Relaxed point defects in HfTi2O6 (Pbcn)

Each is one defect in a periodic cell, named by the atoms that it adds and removes. Nearby atoms may have rearranged, and its site needn't be the most stable one. Unless it was free, the lattice is the bulk crystal's, which may come from another functional.

One interstitial Ti atom (Hf16O96Ti33, charge +4), loosely relaxed in r2SCAN:
145
Lattice="0 -10.6573 0 0 -5.3287 9.9613 -14.2119 0 0" pbc="T T T"
O -5.835 -5.789 0.036
O -8.316 -10.295 0.129
O -12.98 -7.591 0.071
O -8.313 -4.947 0.081
O -13.021 -2.282 0.084
O -6.005 -3.15 0.224
O -5.996 -8.489 0.339
O -1.104 -5.821 0.327
O -1.106 -0.488 0.31
O -10.818 -8.641 0.688
O -10.477 -5.978 0.685
O -10.845 -3.316 0.679
O -10.499 -0.656 0.709
Ti -2.339 -7.036 0.95
Ti -4.743 -4.298 0.935
Ti -2.358 -1.699 0.93
Ti -4.721 -9.637 1.03
Hf -14.196 -9.45 1.238
Hf -7.173 -6.796 1.234
Hf -14.194 -4.103 1.212
Hf -7.207 -1.454 1.185
Ti -9.521 -9.675 1.52
Ti -11.8 -7.016 1.485
Ti -9.541 -4.341 1.488
Ti -11.849 -1.683 1.523
O -3.696 -11.325 1.756
O -3.674 -5.973 1.776
O -3.438 -3.31 1.807
O -3.416 -8.629 1.868
O -13.067 -11.09 2.137
O -8.283 -8.408 2.11
O -13.013 -5.732 2.089
O -8.318 -3.054 2.072
O -1.26 -2.251 2.415
O -5.785 -10.197 2.525
O -1.262 -7.574 2.47
O -5.813 -4.84 2.523
O -8.29 -10.981 2.604
O -12.999 -8.335 2.567
O -8.297 -5.642 2.588
O -13.003 -3.014 2.58
O -6.038 -2.179 2.747
O -1.123 -10.186 2.821
O -6.005 -7.462 2.826
O -1.095 -4.853 2.791
O -10.485 -9.966 3.192
O -10.829 -7.304 3.168
O -10.464 -4.633 3.184
O -10.831 -1.968 3.172
Ti -4.674 -11.732 3.34
Ti -4.691 -6.234 3.296
Ti -2.409 -3.686 3.416
Ti -2.386 -9.021 3.464
Hf -7.191 -9.211 3.65
Hf -14.104 -6.507 3.615
Hf -7.232 -3.814 3.645
Hf -14.193 -11.881 3.698
Ti -9.518 -11.608 3.998
Ti -11.841 -8.958 4.018
Ti -9.529 -6.28 3.967
Ti -11.813 -3.606 4
O -3.403 -12.732 4.283
O -3.651 -10.117 4.288
O -3.708 -4.722 4.287
O -3.507 -7.346 4.431
O -8.306 -12.897 4.603
O -13.066 -10.199 4.625
O -8.282 -7.568 4.578
O -13.001 -4.859 4.614
O -1.23 -3.121 4.894
O -5.784 -11.347 4.976
O -1.284 -8.43 4.972
O -12.978 -7.583 5.035
O -12.992 -12.936 5.075
O -8.271 -10.313 5.087
O -8.273 -4.982 5.101
O -5.908 -8.716 5.237
O -5.745 -6.032 5.152
O -1 -5.769 5.241
O -1.107 -11.17 5.301
O -6.047 -3.283 5.265
O -10.477 -11.311 5.672
O -10.817 -8.654 5.665
O -10.42 -6.01 5.694
O -10.823 -3.308 5.668
Ti -2.299 -12.446 5.89
Ti -4.651 -10.228 5.942
Ti -4.74 -7.515 5.97
Ti -2.091 -6.954 5.96
Ti -4.726 -4.331 5.95
Hf -7.216 -12.176 6.213
Hf -14.189 -9.491 6.228
Hf -7.461 -6.696 6.208
Hf -14.135 -4.094 6.199
Ti -11.818 -12.328 6.51
Ti -9.52 -9.693 6.477
Ti -11.818 -7.013 6.481
Ti -9.54 -4.317 6.508
O -3.501 -8.716 6.73
O -3.366 -14.033 6.775
O -3.639 -6.072 6.77
O -3.62 -11.441 6.875
O -8.283 -13.75 7.12
O -13.066 -11.104 7.119
O -8.257 -8.414 7.097
O -13.033 -5.759 7.107
O -1.202 -12.941 7.395
O -1.219 -7.594 7.445
O -5.793 -10.229 7.473
O -12.975 -8.364 7.524
O -5.907 -7.364 7.538
O -5.717 -4.763 7.533
O -12.959 -13.693 7.551
O -8.302 -10.999 7.572
O -8.31 -5.602 7.64
O -6.027 -12.813 7.795
O -1.145 -10.187 7.788
O -1.109 -4.872 7.75
O -10.485 -9.974 8.146
O -10.812 -12.641 8.157
O -10.834 -7.304 8.163
O -10.505 -4.65 8.159
Ti -2.354 -14.309 8.411
Ti -4.761 -11.7 8.543
Ti -2.418 -9.011 8.461
Ti -4.68 -6.165 8.575
Hf -7.144 -14.508 8.703
Hf -14.195 -11.856 8.701
Hf -7.184 -9.238 8.671
Hf -14.148 -6.485 8.697
Ti -11.82 -14.277 8.996
Ti -9.499 -11.625 8.982
Ti -11.828 -8.966 8.971
Ti -9.549 -6.285 9.025
O -3.41 -7.355 9.229
O -3.656 -15.336 9.318
O -3.398 -12.709 9.297
O -3.708 -10.025 9.292
O -8.266 -7.541 9.54
O -13.056 -15.519 9.615
O -8.264 -12.868 9.599
O -13.075 -10.185 9.581
O -1.233 -13.749 9.907
O -1.309 -8.467 9.916
O -5.849 -5.774 9.96

One interstitial Ti atom (Hf16O96Ti33, charge +5, atomic moments summing to 0.9 μB), loosely relaxed in r2SCAN:
145
Lattice="0 -10.6573 0 0 -5.3287 9.9613 -14.2119 0 0" pbc="T T T"
O -5.828 -5.806 0.03
O -5.839 -0.451 0.012
O -8.321 -10.317 0.145
O -12.992 -7.61 0.074
O -8.311 -4.964 0.087
O -13.026 -2.299 0.088
O -6.009 -3.16 0.215
O -6.021 -8.497 0.347
O -1.095 -5.834 0.322
O -1.095 -0.501 0.303
O -10.825 -8.651 0.688
O -10.479 -5.984 0.68
O -10.847 -3.322 0.675
O -10.498 -0.664 0.706
Ti -4.744 -4.295 0.941
Ti -2.348 -1.691 0.944
Ti -4.733 -9.632 1.037
Ti -2.328 -7.039 0.964
Hf -14.176 -9.467 1.228
Hf -7.18 -6.8 1.233
Hf -14.177 -4.111 1.205
Hf -7.209 -1.468 1.177
Ti -9.535 -9.681 1.533
Ti -11.805 -7.021 1.48
Ti -9.544 -4.345 1.485
Ti -11.849 -1.691 1.518
O -3.689 -11.315 1.763
O -3.675 -5.971 1.775
O -3.441 -3.303 1.806
O -3.426 -8.621 1.872
O -13.061 -11.093 2.133
O -8.288 -8.416 2.106
O -13.012 -5.737 2.084
O -8.317 -3.063 2.068
O -1.261 -2.241 2.428
O -5.777 -10.192 2.539
O -1.28 -7.555 2.495
O -5.81 -4.849 2.518
O -8.287 -10.984 2.608
O -13.012 -8.33 2.572
O -8.298 -5.643 2.592
O -13.006 -3.014 2.582
O -6.035 -2.184 2.74
O -1.118 -10.179 2.816
O -6.017 -7.47 2.83
O -1.09 -4.846 2.787
O -10.485 -9.972 3.198
O -10.845 -7.308 3.169
O -10.467 -4.638 3.18
O -10.833 -1.974 3.17
Ti -4.677 -11.74 3.335
Ti -4.693 -6.257 3.29
Ti -2.39 -3.673 3.401
Ti -2.381 -9.02 3.459
Hf -14.097 -6.51 3.617
Hf -7.231 -3.827 3.638
Hf -14.18 -11.877 3.701
Hf -7.196 -9.213 3.653
Ti -9.523 -11.613 3.99
Ti -11.843 -8.961 4.016
Ti -9.545 -6.283 3.955
Ti -11.81 -3.608 3.991
O -3.407 -12.735 4.288
O -3.651 -10.112 4.3
O -3.699 -4.725 4.268
O -3.521 -7.34 4.441
O -8.308 -12.908 4.597
O -13.06 -10.209 4.619
O -8.306 -7.582 4.563
O -12.991 -4.875 4.608
O -1.233 -3.123 4.903
O -5.784 -11.343 4.974
O -1.301 -8.434 4.983
O -12.994 -7.606 5.049
O -12.999 -12.952 5.079
O -8.263 -10.335 5.092
O -8.28 -4.994 5.098
O -5.763 -5.995 5.156
O -0.999 -5.77 5.242
O -1.1 -11.17 5.299
O -5.922 -8.699 5.266
O -6.042 -3.273 5.251
O -10.471 -11.318 5.67
O -10.822 -8.661 5.666
O -10.407 -6.019 5.7
O -10.826 -3.314 5.665
Ti -2.3 -12.437 5.886
Ti -4.644 -10.225 5.929
Ti -4.675 -4.302 5.868
Ti -4.751 -7.485 5.983
Ti -2.103 -6.947 5.955
Hf -7.223 -12.179 6.186
Hf -14.178 -9.483 6.213
Hf -7.478 -6.704 6.185
Hf -14.112 -4.095 6.184
Ti -11.818 -12.328 6.502
Ti -9.516 -9.697 6.471
Ti -11.817 -7.017 6.479
Ti -9.545 -4.315 6.501
O -3.535 -8.698 6.747
O -3.365 -14.032 6.768
O -3.651 -6.042 6.775
O -3.614 -11.428 6.877
O -8.286 -13.743 7.115
O -13.055 -11.093 7.109
O -8.255 -8.419 7.09
O -13.023 -5.753 7.098
O -1.222 -12.92 7.417
O -5.808 -10.257 7.487
O -12.99 -8.351 7.536
O -1.243 -7.574 7.455
O -5.914 -7.259 7.547
O -12.969 -13.681 7.557
O -8.296 -11.01 7.573
O -8.286 -5.589 7.646
O -5.715 -4.669 7.55
O -1.097 -4.861 7.747
O -5.989 -12.863 7.783
O -1.133 -10.174 7.784
O -10.475 -9.976 8.146
O -10.818 -12.644 8.153
O -10.835 -7.308 8.158
O -10.49 -4.649 8.16
Ti -2.324 -14.3 8.409
Ti -2.402 -9.01 8.458
Ti -4.703 -11.668 8.562
Ti -4.627 -6.145 8.614
Hf -7.223 -14.499 8.745
Hf -14.177 -11.849 8.69
Hf -7.199 -9.248 8.675
Hf -14.132 -6.494 8.688
Ti -11.819 -14.282 8.99
Ti -9.516 -11.621 8.975
Ti -11.826 -8.967 8.967
Ti -9.554 -6.293 9.023
O -3.409 -7.352 9.245
O -3.656 -15.313 9.316
O -3.394 -12.704 9.3
O -3.704 -10.024 9.295
O -8.273 -7.552 9.534
O -13.045 -15.533 9.605
O -8.28 -12.877 9.598
O -13.064 -10.197 9.574
O -1.25 -13.775 9.933
O -1.317 -8.481 9.929

One interstitial Ti atom (Hf16O96Ti33, charge +3, atomic moments summing to 0.9 μB), loosely relaxed in r2SCAN:
145
Lattice="0 -10.6573 0 0 -5.3287 9.9613 -14.2119 0 0" pbc="T T T"
O -5.837 -5.782 0.018
O -8.32 -10.288 0.124
O -12.978 -7.591 0.067
O -8.316 -4.941 0.078
O -13.012 -2.28 0.082
O -6 -3.141 0.229
O -5.995 -8.479 0.342
O -1.107 -5.817 0.329
O -1.111 -0.483 0.317
O -10.82 -8.645 0.692
O -10.481 -5.982 0.688
O -10.839 -3.319 0.684
O -10.499 -0.66 0.713
Ti -2.349 -7.032 0.946
Ti -4.736 -4.304 0.925
Ti -2.365 -1.702 0.931
Ti -4.724 -9.642 1.025
Hf -14.199 -9.454 1.239
Hf -7.164 -6.789 1.235
Hf -14.202 -4.105 1.216
Hf -7.196 -1.447 1.184
Ti -9.518 -9.671 1.525
Ti -11.81 -7.017 1.494
Ti -9.54 -4.347 1.492
Ti -11.848 -1.686 1.527
O -3.702 -11.331 1.758
O -3.406 -8.634 1.846
O -3.678 -5.973 1.769
O -3.433 -3.315 1.805
O -13.069 -11.1 2.142
O -8.277 -8.411 2.114
O -13.028 -5.749 2.105
O -8.317 -3.058 2.074
O -1.253 -2.259 2.411
O -5.791 -10.201 2.524
O -1.254 -7.582 2.453
O -5.825 -4.843 2.501
O -8.294 -10.986 2.602
O -12.996 -8.351 2.566
O -8.304 -5.646 2.589
O -12.997 -3.029 2.576
O -6.039 -2.182 2.75
O -1.123 -10.195 2.815
O -6.006 -7.46 2.826
O -1.104 -4.858 2.792
O -10.483 -9.969 3.196
O -10.828 -7.308 3.17
O -10.472 -4.637 3.187
O -10.832 -1.974 3.178
Ti -4.694 -6.23 3.31
Ti -4.685 -11.73 3.356
Ti -2.405 -3.684 3.423
Ti -2.384 -9.02 3.451
Hf -14.131 -6.514 3.642
Hf -7.231 -3.821 3.644
Hf -14.199 -11.885 3.704
Hf -7.175 -9.2 3.668
Ti -9.517 -11.612 4.001
Ti -11.841 -8.962 4.02
Ti -9.531 -6.284 3.975
Ti -11.82 -3.614 4.008
O -3.398 -12.727 4.279
O -3.646 -10.108 4.275
O -3.717 -4.709 4.287
O -3.484 -7.343 4.375
O -8.303 -12.897 4.604
O -13.063 -10.201 4.631
O -8.29 -7.569 4.582
O -13.017 -4.864 4.621
O -1.25 -8.442 4.942
O -1.229 -3.111 4.891
O -5.774 -11.346 4.977
O -12.968 -7.582 5.037
O -12.989 -12.936 5.07
O -8.275 -10.315 5.086
O -5.754 -5.998 5.133
O -8.277 -4.987 5.101
O -5.916 -8.709 5.239
O -1.038 -5.777 5.248
O -1.104 -11.166 5.302
O -6.049 -3.271 5.263
O -10.481 -11.319 5.676
O -10.813 -8.659 5.668
O -10.431 -6.011 5.694
O -10.82 -3.318 5.67
Ti -2.32 -12.423 5.897
Ti -4.664 -10.139 5.927
Ti -4.702 -7.444 5.971
Ti -2.142 -7.008 5.951
Ti -4.726 -4.31 5.955
Hf -7.204 -12.17 6.207
Hf -14.192 -9.494 6.234
Hf -7.429 -6.72 6.208
Hf -14.16 -4.11 6.199
Ti -11.821 -12.342 6.512
Ti -9.517 -9.699 6.482
Ti -11.819 -7.018 6.493
Ti -9.533 -4.324 6.511
O -3.456 -8.724 6.733
O -3.368 -14.016 6.777
O -3.628 -6.02 6.808
O -3.635 -11.428 6.852
O -8.276 -13.756 7.121
O -13.066 -11.118 7.124
O -8.261 -8.422 7.101
O -13.044 -5.775 7.115
O -1.205 -12.944 7.391
O -1.191 -7.615 7.435
O -12.96 -13.711 7.546
O -5.799 -10.219 7.472
O -12.957 -8.386 7.522
O -5.734 -4.759 7.524
O -8.305 -11.009 7.571
O -5.909 -7.366 7.566
O -8.311 -5.618 7.63
O -6.022 -12.811 7.793
O -1.14 -10.199 7.794
O -1.108 -4.872 7.769
O -10.812 -12.647 8.16
O -10.486 -9.979 8.151
O -10.826 -7.308 8.169
O -10.503 -4.652 8.162
Ti -2.359 -14.309 8.415
Ti -2.415 -9 8.436
Ti -4.748 -11.681 8.514
Ti -4.676 -6.165 8.554
Hf -7.141 -14.506 8.709
Hf -14.203 -11.86 8.703
Hf -7.172 -9.227 8.671
Hf -14.164 -6.501 8.705
Ti -11.825 -14.284 8.999
Ti -9.5 -11.627 8.985
Ti -11.827 -8.971 8.98
Ti -9.546 -6.285 9.027
O -3.401 -7.348 9.23
O -3.661 -15.322 9.326
O -3.392 -12.694 9.286
O -3.704 -10.018 9.286
O -8.26 -7.535 9.546
O -13.059 -15.521 9.62
O -8.261 -12.863 9.602
O -13.074 -10.188 9.591
O -1.228 -13.743 9.898
O -1.293 -8.453 9.909
O -5.855 -5.754 9.956

O in place of one Hf atom (Hf15O97Ti32, charge +2, atomic moments summing to 1.7 μB), loosely relaxed in r2SCAN:
144
Lattice="0 -10.6573 0 0 -5.3287 9.9613 -14.2119 0 0" pbc="T T T"
O -1.276 -8.791 0.045
O -8.311 -10.274 0.127
O -8.309 -4.949 0.108
O -13.005 -2.297 0.172
O -5.984 -8.472 0.332
O -1.1 -5.89 0.292
O -5.994 -3.152 0.311
O -1.077 -0.383 0.329
O -0.647 -9.773 0.714
O -10.918 -8.708 0.715
O -10.495 -6.016 0.732
O -10.808 -3.344 0.718
O -10.483 -0.659 0.711
Ti -4.734 -9.681 0.948
Ti -4.799 -4.388 0.929
Ti -2.403 -6.969 1.041
Ti -2.567 -1.846 1.029
Hf -7.147 -6.799 1.232
Hf -7.146 -1.436 1.231
Hf -14.184 -4.066 1.256
Ti -11.955 -7.054 1.528
Ti -9.537 -9.677 1.559
Ti -9.513 -4.372 1.552
Ti -11.803 -1.666 1.595
O -3.71 -11.312 1.776
O -3.369 -8.675 1.753
O -3.711 -5.969 1.799
O -3.422 -3.332 1.789
O -8.27 -8.432 2.137
O -13.072 -5.701 2.136
O -8.268 -3.101 2.142
O -12.973 -11.132 2.207
O -1.206 -2.305 2.329
O -5.864 -10.229 2.427
O -5.862 -4.884 2.441
O -1.382 -7.469 2.536
O -8.333 -11.015 2.596
O -8.315 -5.7 2.592
O -12.983 -3.05 2.634
O -13.042 -8.145 2.726
O -5.994 -7.507 2.812
O -1.123 -4.837 2.808
O -5.991 -2.162 2.807
O -1.307 -10.408 3.19
O -10.505 -9.973 3.209
O -10.781 -7.313 3.183
O -10.489 -4.654 3.221
O -10.79 -2.014 3.239
Ti -2.427 -8.916 3.449
Ti -4.744 -6.3 3.443
Ti -4.752 -11.604 3.467
Ti -2.364 -3.659 3.471
Hf -14.136 -11.88 3.655
Hf -7.15 -9.18 3.712
Hf -14.179 -6.525 3.713
Hf -7.161 -3.834 3.713
Ti -9.487 -11.624 4.033
Ti -11.88 -8.927 3.965
Ti -9.503 -6.302 4.003
Ti -11.805 -3.652 4.067
O -3.372 -12.618 4.259
O -3.777 -9.945 4.279
O -3.468 -7.334 4.312
O -3.701 -4.663 4.267
O -13.076 -10.143 4.636
O -8.258 -7.533 4.635
O -8.234 -12.843 4.66
O -13.064 -4.859 4.738
O -5.852 -11.102 4.945
O -1.265 -8.371 4.897
O -5.842 -5.771 4.933
O -1.233 -3.045 4.893
O -12.979 -12.899 5.075
O -8.311 -10.254 5.084
O -8.295 -4.938 5.089
O -13.023 -7.56 5.207
O -1.104 -11.086 5.292
O -6.022 -8.476 5.313
O -1.129 -5.766 5.322
O -5.98 -3.142 5.296
O -10.476 -11.296 5.69
O -10.819 -8.648 5.707
O -10.476 -5.971 5.708
O -10.806 -3.309 5.705
Ti -2.424 -12.326 5.905
Ti -4.751 -9.657 5.926
Ti -2.404 -6.973 5.887
Ti -4.779 -4.385 5.893
Hf -14.191 -9.352 6.194
Hf -7.151 -6.781 6.211
Hf -0.04 -4.039 6.23
Hf -7.099 -12.108 6.265
Ti -11.819 -12.307 6.47
Ti -9.468 -9.717 6.527
Ti -11.648 -7.129 6.492
Ti -9.455 -4.313 6.521
O -3.409 -13.966 6.682
O -3.675 -11.311 6.787
O -3.435 -8.635 6.78
O -3.681 -5.956 6.799
O -8.198 -13.755 7.133
O -13.015 -11.008 7.088
O -8.266 -8.433 7.124
O -1.245 -7.626 7.308
O -12.949 -5.617 7.322
O -1.241 -12.941 7.42
O -5.85 -10.273 7.427
O -5.855 -4.911 7.406
O -12.992 -13.62 7.529
O -8.32 -11.015 7.586
O -13.027 -8.279 7.65
O -8.3 -5.694 7.578
O -5.929 -12.861 7.816
O -1.115 -10.162 7.765
O -5.994 -7.526 7.787
O -1.136 -4.889 7.802
O -10.794 -12.651 8.15
O -10.492 -9.984 8.196
O -10.806 -7.313 8.195
O -10.383 -4.577 8.204
Ti -2.511 -14.379 8.262
Ti -4.652 -11.676 8.443
Ti -2.435 -8.993 8.368
Ti -4.737 -6.321 8.402
Hf -14.138 -11.77 8.615
Hf -7.119 -14.541 8.718
Hf -7.138 -9.197 8.675
Hf -0.037 -6.781 8.69
O -12.832 -5.242 8.754
Ti -11.735 -14.147 8.949
Ti -9.481 -6.263 9.032
Ti -9.507 -11.594 9.075
Ti -11.789 -8.956 9.056
O -3.721 -15.341 9.248
O -3.279 -12.729 9.25
O -3.678 -10.027 9.276
O -3.405 -7.345 9.264
O -8.264 -12.871 9.614
O -13.089 -10.148 9.608
O -8.248 -7.527 9.61
O -1.207 -8.295 9.801
O -12.943 -12.852 9.922
O -5.823 -11.116 9.92
O -5.861 -5.751 9.89

O in place of one Hf atom (Hf15O97Ti32, charge +4, atomic moments summing to 1.7 μB), loosely relaxed in r2SCAN:
144
Lattice="0 -10.6573 0 0 -5.3287 9.9613 -14.2119 0 0" pbc="T T T"
O -8.348 -10.248 0.093
O -8.298 -4.931 0.086
O -13.017 -2.277 0.171
O -1.293 -0.491 0.212
O -5.931 -8.455 0.345
O -1.138 -5.708 0.33
O -5.97 -3.136 0.316
O -10.468 -5.978 0.707
O -10.793 -3.371 0.701
O -10.484 -0.669 0.735
O -10.855 -8.64 0.752
Ti -4.695 -9.694 0.947
Ti -4.763 -4.395 0.904
Ti -2.557 -1.817 0.913
Ti -2.305 -6.974 1.037
O -13.553 -10.143 1.117
Hf -0.018 -4.046 1.215
Hf -7.101 -1.438 1.246
Hf -7.084 -6.81 1.266
Ti -11.889 -6.914 1.459
Ti -11.612 -1.887 1.474
Ti -9.507 -9.666 1.554
Ti -9.421 -4.417 1.58
O -3.741 -11.353 1.768
O -3.297 -8.715 1.754
O -3.72 -6.017 1.77
O -3.402 -3.371 1.758
O -13.009 -11.008 2.016
O -13.07 -5.654 2.143
O -8.245 -8.454 2.156
O -8.242 -3.131 2.163
O -1.163 -2.244 2.217
O -5.897 -10.279 2.372
O -5.898 -4.953 2.387
O -1.28 -7.507 2.517
O -8.346 -11.052 2.583
O -8.352 -5.751 2.583
O -13 -2.943 2.667
O -12.943 -8.09 2.774
O -5.959 -7.56 2.834
O -1.131 -4.823 2.815
O -5.983 -2.208 2.821
O -10.52 -9.984 3.204
O -10.915 -7.318 3.22
O -10.493 -4.661 3.208
O -10.826 -1.987 3.211
Ti -4.763 -11.616 3.441
Ti -4.742 -6.293 3.402
Ti -2.419 -3.667 3.413
Ti -2.483 -8.858 3.488
Hf -14.162 -12.114 3.739
O -1.397 -10.606 3.675
Hf -7.119 -9.223 3.729
Hf -14.164 -6.468 3.749
Hf -7.109 -3.865 3.745
Ti -9.465 -11.627 4.053
Ti -11.785 -8.995 4.111
Ti -9.541 -6.304 4.058
Ti -11.773 -3.656 4.09
O -3.404 -12.662 4.239
O -3.833 -9.928 4.238
O -3.43 -7.345 4.272
O -3.705 -4.683 4.256
O -13.09 -10.236 4.569
O -8.293 -7.538 4.631
O -8.235 -12.86 4.664
O -13.047 -4.866 4.698
O -1.159 -2.964 4.741
O -5.921 -11.056 4.89
O -1.253 -8.35 4.902
O -5.893 -5.719 4.874
O -1.258 -10.952 5.108
O -8.374 -10.239 5.056
O -8.352 -4.943 5.072
O -12.981 -12.975 5.162
O -13.043 -7.621 5.21
O -6.033 -8.45 5.322
O -1.141 -5.718 5.341
O -5.965 -3.126 5.313
O -10.514 -11.312 5.688
O -10.85 -8.651 5.738
O -10.521 -5.982 5.708
O -10.784 -3.311 5.695
Ti -2.524 -12.432 5.919
Ti -4.753 -9.646 5.915
Ti -2.385 -6.972 5.906
Ti -4.771 -4.402 5.899
Hf -14.153 -9.351 6.177
Hf -7.155 -6.792 6.191
Hf -7.081 -12.129 6.254
Hf -14.202 -4.068 6.254
Ti -11.808 -12.313 6.548
Ti -9.501 -9.689 6.527
Ti -11.829 -6.966 6.582
Ti -9.48 -4.341 6.553
O -3.39 -13.991 6.704
O -3.71 -11.315 6.734
O -3.43 -8.636 6.734
O -3.718 -5.971 6.756
O -13.066 -11.078 7.088
O -8.269 -8.445 7.134
O -8.215 -13.795 7.159
O -1.163 -12.942 7.171
O -1.253 -7.602 7.331
O -13.073 -5.747 7.253
O -5.866 -10.278 7.4
O -5.889 -4.929 7.372
O -12.958 -13.728 7.606
O -8.325 -11.044 7.555
O -13.037 -8.34 7.633
O -8.354 -5.738 7.553
O -1.154 -10.215 7.66
O -5.929 -12.873 7.812
O -6.007 -7.531 7.779
O -1.119 -4.88 7.871
O -10.76 -12.663 8.184
O -10.506 -10.014 8.183
O -10.833 -7.328 8.217
O -10.516 -4.649 8.21
Ti -2.413 -9.019 8.341
Ti -2.433 -14.338 8.359
Ti -4.699 -11.631 8.419
Ti -4.763 -6.316 8.376
Hf -7.082 -14.542 8.749
Hf -0.047 -11.808 8.672
Hf -7.113 -9.177 8.686
Hf -0.046 -6.669 8.667
Ti -11.707 -14.118 9.005
Ti -9.421 -11.604 9.038
Ti -11.827 -8.998 8.983
Ti -9.478 -6.297 9.005
O -3.697 -15.338 9.239
O -3.297 -12.672 9.231
O -3.713 -10.012 9.23
O -3.44 -7.363 9.204
O -1.247 -13.446 9.638
O -8.213 -12.862 9.636
O -13.101 -10.159 9.593
O -8.241 -7.52 9.635
O -13.017 -15.624 9.842
O -1.236 -8.405 9.753
O -5.883 -5.709 9.847
O -12.903 -12.76 9.939
O -5.843 -11.101 9.885

O in place of one Hf atom (Hf15O97Ti32, charge -2), loosely relaxed in r2SCAN:
144
Lattice="0 -10.6573 0 0 -5.3287 9.9613 -14.2119 0 0" pbc="T T T"
O -8.371 -10.22 0.076
O -8.349 -4.894 0.067
O -13.006 -2.309 0.112
O -1.327 -0.516 0.159
O -5.979 -8.453 0.34
O -5.982 -3.131 0.335
O -1.166 -5.713 0.395
O -10.847 -8.672 0.742
O -10.478 -6 0.735
O -10.813 -3.358 0.714
O -10.485 -0.67 0.727
Ti -4.704 -9.687 0.928
Ti -4.72 -4.375 0.945
Ti -2.412 -1.674 0.912
Ti -2.321 -7.064 0.976
O -13.4 -10.001 1.106
Hf -7.078 -6.792 1.257
Hf -0.019 -4.04 1.258
Hf -7.088 -1.455 1.26
Ti -11.904 -7.027 1.546
Ti -11.686 -1.824 1.495
Ti -9.507 -9.675 1.583
Ti -9.465 -4.407 1.575
O -3.357 -8.698 1.716
O -3.781 -11.341 1.752
O -3.751 -6.018 1.752
O -3.407 -3.363 1.774
O -13.017 -11.105 2.001
O -13.048 -5.668 2.122
O -8.23 -8.472 2.17
O -8.23 -3.15 2.171
O -1.208 -2.294 2.327
O -5.909 -10.269 2.376
O -5.902 -4.937 2.386
O -8.368 -11.077 2.566
O -1.372 -7.442 2.556
O -8.347 -5.751 2.57
O -12.988 -2.966 2.618
O -12.997 -8.095 2.755
O -5.967 -7.545 2.828
O -1.099 -4.818 2.848
O -5.974 -2.203 2.836
O -1.239 -10.352 2.942
O -10.526 -9.971 3.22
O -10.741 -7.317 3.196
O -10.5 -4.643 3.224
O -10.799 -1.988 3.194
Ti -4.706 -11.608 3.431
Ti -2.296 -9.025 3.363
Ti -4.687 -6.31 3.417
Ti -2.394 -3.64 3.415
Hf -0.041 -11.836 3.694
Hf -7.089 -9.2 3.75
Hf -14.146 -6.508 3.693
Hf -7.079 -3.867 3.758
Ti -11.853 -8.889 4.035
Ti -9.498 -11.604 4.065
Ti -9.507 -6.299 4.061
Ti -11.825 -3.618 4.061
O -3.373 -12.642 4.239
O -3.757 -9.977 4.239
O -3.458 -7.336 4.304
O -3.707 -4.659 4.262
O -13.097 -10.18 4.592
O -8.234 -12.823 4.666
O -8.227 -7.504 4.66
O -13.058 -4.857 4.68
O -5.92 -11.031 4.864
O -1.292 -8.48 4.944
O -5.891 -5.698 4.866
O -1.214 -3.051 4.853
O -12.961 -12.888 5.063
O -8.375 -10.214 5.054
O -8.345 -4.893 5.073
O -13.032 -7.596 5.17
O -5.984 -8.44 5.324
O -1.126 -5.824 5.307
O -5.951 -3.106 5.321
O -1.092 -11.169 5.364
O -10.52 -11.318 5.704
O -10.834 -8.642 5.712
O -10.515 -5.99 5.72
O -10.799 -3.321 5.681
Ti -2.388 -12.365 5.919
Ti -4.704 -9.679 5.886
Ti -2.395 -7.035 5.884
Ti -4.696 -4.352 5.933
Hf -0.002 -9.471 6.209
Hf -7.085 -6.761 6.22
Hf -0.034 -4.121 6.241
Hf -7.093 -12.092 6.252
Ti -11.853 -12.349 6.53
Ti -9.523 -9.669 6.536
Ti -9.5 -4.341 6.539
Ti -11.843 -6.996 6.578
O -3.725 -11.332 6.731
O -3.727 -6.006 6.746
O -3.38 -13.994 6.756
O -3.428 -8.664 6.761
O -8.235 -13.791 7.152
O -13.097 -11.16 7.161
O -8.259 -8.456 7.152
O -13.097 -5.803 7.23
O -1.187 -12.974 7.319
O -5.905 -10.273 7.344
O -1.263 -7.612 7.374
O -5.9 -4.934 7.353
O -12.928 -13.814 7.527
O -8.358 -11.061 7.551
O -12.989 -8.427 7.565
O -8.35 -5.737 7.55
O -5.982 -12.868 7.81
O -1.168 -10.213 7.801
O -5.991 -7.526 7.803
O -1.149 -4.869 7.784
O -10.772 -12.682 8.171
O -10.525 -10.005 8.188
O -10.836 -7.323 8.222
O -10.506 -4.65 8.201
Ti -4.708 -11.638 8.412
Ti -2.424 -8.978 8.397
Ti -4.709 -6.295 8.406
Ti -2.339 -14.272 8.471
Hf -7.097 -14.535 8.727
Hf -7.09 -9.2 8.7
Hf -0.089 -6.599 8.747
Hf -0.09 -11.854 8.78
Ti -11.775 -14.194 9.022
Ti -9.495 -11.615 9.05
Ti -11.87 -8.999 8.997
Ti -9.484 -6.292 9.012
O -3.745 -15.315 9.216
O -3.453 -12.657 9.244
O -3.739 -10.002 9.23
O -3.466 -7.371 9.234
O -8.234 -12.84 9.644
O -13.138 -10.159 9.618
O -8.24 -7.504 9.644
O -13.027 -15.653 9.714
O -1.204 -13.491 9.748
O -1.249 -8.39 9.828
O -5.911 -5.711 9.846
O -12.839 -12.758 9.913
O -5.903 -11.053 9.852
